Relaxed structures from a DFT study of Zn on Si's site next to interstitial F in Si (Fd-3m)

They can include metastable forms, forms that only their symmetry keeps from distorting, and reference structures, such as a clean host or a free molecule. Many lattices were held, and may come from another functional. Learned potentials proposed many of the starting structures, and made any amorphous part.

A supercell with the defect (1 F, 215 Si and 1 Zn atoms, charge +1, net moment 2 μB), relaxed in HSE06:
217
Lattice="16.3327 0 0 0 0 16.3327 0 -16.3327 0" pbc="T T T"
Si 0.681 -15.656 0.677
Si 11.589 -15.639 0.695
Si 3.405 -12.927 0.677
Si 8.86 -12.91 0.696
Si 14.298 -12.925 0.684
Si 0.682 -10.205 0.679
Si 6.125 -10.206 0.684
Si 11.574 -10.201 0.684
Si 3.405 -7.482 0.679
Si 8.843 -7.485 0.677
Si 14.294 -7.484 0.679
Si 0.684 -4.762 0.679
Si 6.114 -4.767 0.693
Si 11.572 -4.761 0.677
Si 3.399 -2.052 0.693
Si 14.294 -2.041 0.684
Si 6.144 -15.577 0.758
Si 8.922 -2.023 0.758
Si 10.215 -14.284 2.05
Si 15.655 -14.29 2.043
Si 2.041 -11.567 2.04
Si 12.932 -11.567 2.044
Si 4.763 -8.845 2.041
Si 10.21 -8.844 2.043
Si 15.653 -8.846 2.039
Si 2.044 -6.123 2.039
Si 12.932 -6.125 2.04
Si 15.654 -3.403 2.041
Si 4.755 -14.238 2.096
Si 7.49 -11.556 2.051
Si 7.486 -6.133 2.05
Si 4.769 -3.398 2.053
Si 10.261 -3.411 2.096
Si 2.033 -0.68 2.05
Si 7.499 -0.668 2.073
Si 12.943 -0.676 2.05
Si 3.404 -15.654 3.407
Si 8.86 -15.639 3.423
Si 14.299 -15.648 3.409
Si 0.685 -12.931 3.401
Si 6.136 -12.902 3.432
Si 11.575 -12.924 3.409
Si 3.403 -10.209 3.399
Si 8.851 -10.2 3.409
Si 14.292 -10.207 3.401
Si 0.68 -7.486 3.397
Si 6.122 -7.492 3.409
Si 11.568 -7.482 3.401
Si 3.401 -4.765 3.404
Si 8.845 -4.762 3.407
Si 14.29 -4.763 3.399
Si 0.674 -2.045 3.409
Si 6.129 -2.038 3.412
Si 11.597 -2.03 3.432
Si 2.04 -14.291 4.767
Si 7.49 -14.283 4.777
Si 12.932 -14.29 4.767
Si 4.76 -11.559 4.774
Si 10.209 -11.567 4.767
Si 15.652 -11.571 4.762
Si 2.038 -8.851 4.755
Si 7.488 -8.846 4.769
Si 12.928 -8.847 4.762
Si 4.762 -6.127 4.762
Si 10.208 -6.126 4.767
Si 15.648 -6.129 4.755
Si 2.039 -3.404 4.762
Si 7.487 -3.402 4.77
Si 12.94 -3.406 4.774
Si 4.764 -0.68 4.77
Si 10.216 -0.676 4.777
Si 15.652 -0.678 4.769
Si 0.681 -15.652 6.127
Si 6.125 -15.649 6.127
Si 11.574 -15.648 6.133
Si 3.403 -12.932 6.125
Si 8.851 -12.925 6.133
Si 14.292 -12.931 6.126
Si 0.68 -10.211 6.121
Si 6.126 -10.212 6.122
Si 11.568 -10.207 6.126
Si 3.398 -7.495 6.113
Si 8.847 -7.485 6.127
Si 14.288 -7.486 6.121
Si 0.671 -4.768 6.113
Si 6.124 -4.768 6.123
Si 11.567 -4.764 6.125
Si 3.398 -2.043 6.123
Si 8.85 -2.041 6.127
Si 14.287 -2.04 6.122
Si 4.762 -14.292 7.487
Si 10.209 -14.29 7.49
Si 15.652 -14.293 7.487
Si 2.038 -11.576 7.483
Si 7.488 -11.565 7.487
Si 12.928 -11.571 7.486
Si 4.756 -8.867 7.465
Si 15.646 -8.853 7.48
Si 10.206 -8.847 7.487
Si 2.027 -6.139 7.466
Si 7.485 -6.126 7.486
Si 12.923 -6.129 7.483
Si 4.757 -3.41 7.478
Si 10.207 -3.404 7.487
Si 15.632 -3.411 7.465
Si 2.041 -0.682 7.485
Si 7.484 -0.683 7.484
Si 12.934 -0.678 7.487
Si 3.404 -15.654 8.849
Si 8.843 -15.656 8.848
Si 14.292 -15.653 8.848
Si 0.68 -12.935 8.847
Si 6.121 -12.925 8.841
Si 3.399 -10.217 8.839
Si 8.846 -10.207 8.848
Si 14.288 -10.212 8.846
Si 0.672 -7.494 8.838
Si 6.125 -7.523 8.809
Si 11.564 -7.487 8.847
Si 3.386 -4.78 8.817
Si 8.845 -4.763 8.849
Si 14.282 -4.768 8.839
Si 0.643 -2.041 8.809
Si 6.119 -2.048 8.837
Si 11.574 -2.045 8.841
Si 11.567 -12.932 8.851
Si 4.733 -6.194 10.139
Si 1.972 -3.433 10.138
Si 2.043 -14.294 10.21
Si 7.484 -14.286 10.201
Si 12.93 -14.293 10.208
Si 4.762 -11.57 10.205
Si 10.206 -11.569 10.208
Si 15.648 -11.577 10.205
Si 2.028 -8.864 10.196
Si 12.922 -8.851 10.205
Si 7.484 -8.847 10.206
Si 10.205 -6.123 10.21
Si 15.634 -6.138 10.196
Si 7.468 -3.407 10.204
Si 12.93 -3.404 10.205
Si 4.76 -0.699 10.204
Si 10.213 -0.683 10.2
Si 15.652 -0.682 10.206
Si 6.107 -4.862 11.473
Si 3.304 -2.059 11.473
Si 0.682 -15.654 11.569
Si 11.57 -15.656 11.572
Si 6.108 -15.643 11.566
Si 3.4 -12.927 11.566
Si 8.843 -12.929 11.572
Si 14.289 -12.933 11.569
Si 0.672 -10.218 11.565
Si 6.124 -10.209 11.565
Si 11.566 -10.21 11.569
Si 3.388 -7.512 11.554
Si 8.845 -7.484 11.569
Si 14.281 -7.495 11.565
Si 0.654 -4.779 11.554
Si 11.572 -4.766 11.566
Si 8.856 -2.059 11.566
Si 14.29 -2.043 11.565
Si 4.524 -3.642 12.668
Si 7.655 -0.512 12.848
Si 4.767 -14.277 12.934
Si 15.653 -14.292 12.929
Si 10.258 -14.242 12.924
Si 2.039 -11.569 12.929
Si 7.486 -11.563 12.931
Si 12.942 -11.558 12.927
Si 4.758 -8.854 12.924
Si 15.639 -8.86 12.923
Si 10.207 -8.846 12.929
Si 1.992 -6.174 12.904
Si 7.47 -6.13 12.927
Si 12.93 -6.128 12.929
Si 10.223 -3.4 12.934
Si 15.645 -3.409 12.924
Si 2.037 -0.697 12.927
Si 12.937 -0.68 12.931
F 5.514 -2.649 13.525
Si 3.397 -15.641 14.274
Si 8.923 -15.577 14.321
Si 14.293 -15.649 14.292
Si 0.675 -12.925 14.287
Si 6.129 -12.921 14.295
Si 11.597 -12.902 14.302
Si 3.399 -10.209 14.29
Si 8.85 -10.206 14.292
Si 14.291 -10.208 14.291
Si 0.656 -7.511 14.29
Si 6.12 -7.495 14.286
Si 11.574 -7.492 14.287
Si 3.332 -4.834 14.282
Si 8.858 -4.769 14.274
Si 14.29 -4.768 14.29
Si 0.671 -2.046 14.286
Si 11.578 -2.038 14.295
Zn 6.662 -1.504 14.842
Si 4.766 -6.127 15.64
Si 2.039 -3.4 15.64
Si 2.033 -14.285 15.651
Si 7.496 -14.259 15.669
Si 12.942 -14.284 15.656
Si 4.764 -11.562 15.653
Si 10.215 -11.557 15.656
Si 15.653 -11.564 15.655
Si 2.042 -8.845 15.651
Si 7.484 -8.849 15.651
Si 12.935 -8.846 15.655
Si 10.214 -6.133 15.651
Si 15.654 -6.124 15.651
Si 12.937 -3.402 15.653
Si 10.24 -0.671 15.669
Si 15.65 -0.682 15.651
Si 7.649 -3.486 15.812
Si 4.68 -0.517 15.813

A supercell with the defect (1 F, 215 Si and 1 Zn atoms, charge +1), relaxed in HSE06:
217
Lattice="16.3327 0 0 0 0 16.3327 0 -16.3327 0" pbc="T T T"
Si 11.572 -15.657 0.672
Si 0.686 -15.648 0.685
Si 6.154 -15.643 0.699
Si 3.414 -12.914 0.689
Si 8.858 -12.929 0.681
Si 14.294 -12.938 0.668
Si 0.684 -10.206 0.678
Si 6.129 -10.204 0.686
Si 11.572 -10.212 0.676
Si 3.401 -7.48 0.687
Si 8.847 -7.488 0.682
Si 14.287 -7.502 0.682
Si 0.68 -4.767 0.683
Si 6.119 -4.764 0.684
Si 11.561 -4.773 0.682
Si 3.408 -2.041 0.684
Si 8.836 -2.048 0.682
Si 14.288 -2.045 0.683
Si 4.775 -14.283 2.041
Si 10.214 -14.293 2.038
Si 15.652 -14.288 2.039
Si 2.046 -11.557 2.043
Si 7.49 -11.568 2.042
Si 12.933 -11.574 2.03
Si 10.207 -8.851 2.04
Si 4.763 -8.841 2.046
Si 15.652 -8.847 2.038
Si 2.039 -6.12 2.048
Si 7.481 -6.124 2.044
Si 12.924 -6.136 2.035
Si 4.76 -3.402 2.048
Si 10.198 -3.409 2.036
Si 15.65 -3.407 2.04
Si 2.045 -0.68 2.041
Si 7.488 -0.679 2.049
Si 12.926 -0.682 2.039
Si 3.408 -15.645 3.391
Si 8.838 -15.647 3.389
Si 14.285 -15.648 3.393
Si 0.682 -12.921 3.392
Si 6.128 -12.923 3.405
Si 11.573 -12.93 3.394
Si 3.404 -10.199 3.408
Si 8.847 -10.208 3.403
Si 14.289 -10.203 3.386
Si 0.682 -7.487 3.399
Si 6.122 -7.483 3.406
Si 11.563 -7.487 3.401
Si 3.398 -4.762 3.408
Si 8.839 -4.764 3.406
Si 14.282 -4.77 3.389
Si 0.675 -2.039 3.395
Si 6.124 -2.044 3.404
Si 11.555 -2.043 3.387
Si 2.052 -14.278 4.747
Si 15.657 -11.545 4.738
Si 12.91 -3.414 4.74
Si 10.177 -0.687 4.731
Si 15.645 -0.679 4.749
Si 7.488 -14.287 4.76
Si 12.93 -14.288 4.758
Si 4.766 -11.56 4.766
Si 10.209 -11.572 4.759
Si 12.924 -8.853 4.755
Si 2.039 -8.837 4.768
Si 7.483 -8.845 4.765
Si 4.757 -6.118 4.77
Si 10.201 -6.126 4.764
Si 15.632 -6.134 4.752
Si 2.029 -3.392 4.767
Si 7.478 -3.4 4.771
Si 4.767 -0.664 4.758
Si 0.676 -15.635 6.089
Si 6.13 -15.646 6.125
Si 11.515 -15.647 6.066
Si 3.405 -12.926 6.123
Si 8.845 -12.925 6.121
Si 14.298 -12.895 6.087
Si 0.682 -10.204 6.122
Si 6.121 -10.2 6.126
Si 11.565 -10.21 6.121
Si 3.397 -7.476 6.128
Si 8.841 -7.486 6.125
Si 14.281 -7.495 6.121
Si 0.678 -4.783 6.102
Si 6.117 -4.762 6.129
Si 11.562 -4.766 6.123
Si 3.407 -2.039 6.116
Si 8.845 -2.043 6.124
Si 14.251 -2.03 6.084
Si 15.674 -14.235 7.429
Si 15.565 -3.438 7.449
Si 12.857 -0.667 7.413
Si 4.769 -14.284 7.483
Si 10.203 -14.291 7.478
Si 2.049 -11.56 7.482
Si 7.483 -11.564 7.48
Si 12.935 -11.567 7.48
Si 10.202 -8.852 7.482
Si 4.76 -8.835 7.487
Si 15.648 -8.849 7.482
Si 2.025 -6.117 7.498
Si 7.48 -6.121 7.487
Si 12.912 -6.141 7.479
Si 4.756 -3.389 7.497
Si 10.205 -3.405 7.487
Si 7.487 -0.679 7.485
Si 2.041 -0.628 7.475
Si 14.225 -15.576 8.64
Si 0.802 -2.221 8.639
Si 8.848 -15.653 8.845
Si 0.689 -12.911 8.85
Si 6.132 -12.925 8.846
Si 11.574 -12.934 8.835
Si 3.409 -10.2 8.847
Si 8.842 -10.209 8.842
Si 14.29 -10.208 8.847
Si 6.12 -7.477 8.844
Si 11.556 -7.499 8.848
Si 3.393 -4.754 8.849
Si 8.841 -4.767 8.847
Si 11.568 -2.047 8.847
Si 3.42 -15.633 8.867
Si 0.672 -7.493 8.851
Si 14.249 -4.794 8.866
Si 6.129 -2.037 8.853
Zn 15.045 -1.025 9.873
Si 7.49 -14.29 10.206
Si 12.94 -14.315 10.179
Si 2.152 -14.165 10.217
Si 10.209 -11.569 10.203
Si 15.657 -11.561 10.208
Si 4.808 -11.527 10.203
Si 12.927 -8.85 10.207
Si 2.043 -8.847 10.209
Si 7.484 -8.842 10.206
Si 10.168 -6.163 10.203
Si 4.758 -6.118 10.219
Si 15.642 -6.134 10.211
Si 12.845 -3.479 10.236
Si 7.486 -3.404 10.21
Si 4.776 -0.671 10.216
Si 10.205 -0.689 10.204
Si 2.019 -3.388 10.253
F 0.466 -0.255 10.667
Si 14.299 -12.95 11.54
Si 11.587 -15.675 11.553
Si 6.137 -15.645 11.578
Si 3.484 -12.851 11.597
Si 8.86 -12.937 11.564
Si 0.683 -10.205 11.572
Si 6.149 -10.192 11.576
Si 11.573 -10.217 11.566
Si 3.405 -7.489 11.573
Si 8.831 -7.505 11.575
Si 14.284 -7.494 11.575
Si 0.663 -4.781 11.583
Si 6.126 -4.761 11.573
Si 11.503 -4.83 11.58
Si 3.414 -2.016 11.585
Si 8.847 -2.046 11.571
Si 14.198 -2.229 11.652
Si 0.998 -15.457 11.769
Si 4.795 -14.276 12.947
Si 10.224 -14.303 12.92
Si 15.652 -14.293 12.931
Si 2.052 -11.551 12.939
Si 7.505 -11.566 12.929
Si 12.938 -11.588 12.916
Si 10.212 -8.853 12.929
Si 4.771 -8.846 12.935
Si 15.652 -8.85 12.933
Si 2.043 -6.13 12.936
Si 7.483 -6.129 12.933
Si 12.926 -6.132 12.936
Si 4.766 -3.401 12.934
Si 10.196 -3.414 12.935
Si 7.492 -0.682 12.933
Si 12.92 -0.712 12.931
Si 15.656 -3.446 12.983
Si 2.157 -0.667 13.065
Si 8.857 -15.655 14.287
Si 14.296 -15.682 14.278
Si 0.698 -12.93 14.292
Si 6.15 -12.919 14.301
Si 11.577 -12.939 14.283
Si 3.409 -10.198 14.302
Si 8.857 -10.208 14.294
Si 14.295 -10.223 14.282
Si 0.678 -7.489 14.295
Si 6.125 -7.483 14.297
Si 11.572 -7.497 14.293
Si 3.402 -4.762 14.292
Si 8.839 -4.771 14.297
Si 14.292 -4.795 14.326
Si 11.556 -2.056 14.303
Si 0.684 -2.037 14.306
Si 6.13 -2.041 14.294
Si 3.488 -15.621 14.378
Si 12.937 -14.303 15.638
Si 10.216 -11.573 15.649
Si 12.934 -8.862 15.646
Si 10.207 -6.131 15.649
Si 2.054 -14.28 15.672
Si 7.504 -14.289 15.655
Si 4.774 -11.562 15.654
Si 15.659 -11.572 15.65
Si 2.043 -8.841 15.658
Si 7.489 -8.846 15.654
Si 4.761 -6.123 15.657
Si 15.652 -6.146 15.673
Si 2.044 -3.405 15.658
Si 7.48 -3.409 15.655
Si 12.926 -3.411 15.66
Si 4.813 -0.684 15.698
Si 10.199 -0.684 15.66
Si 15.656 -0.681 15.664
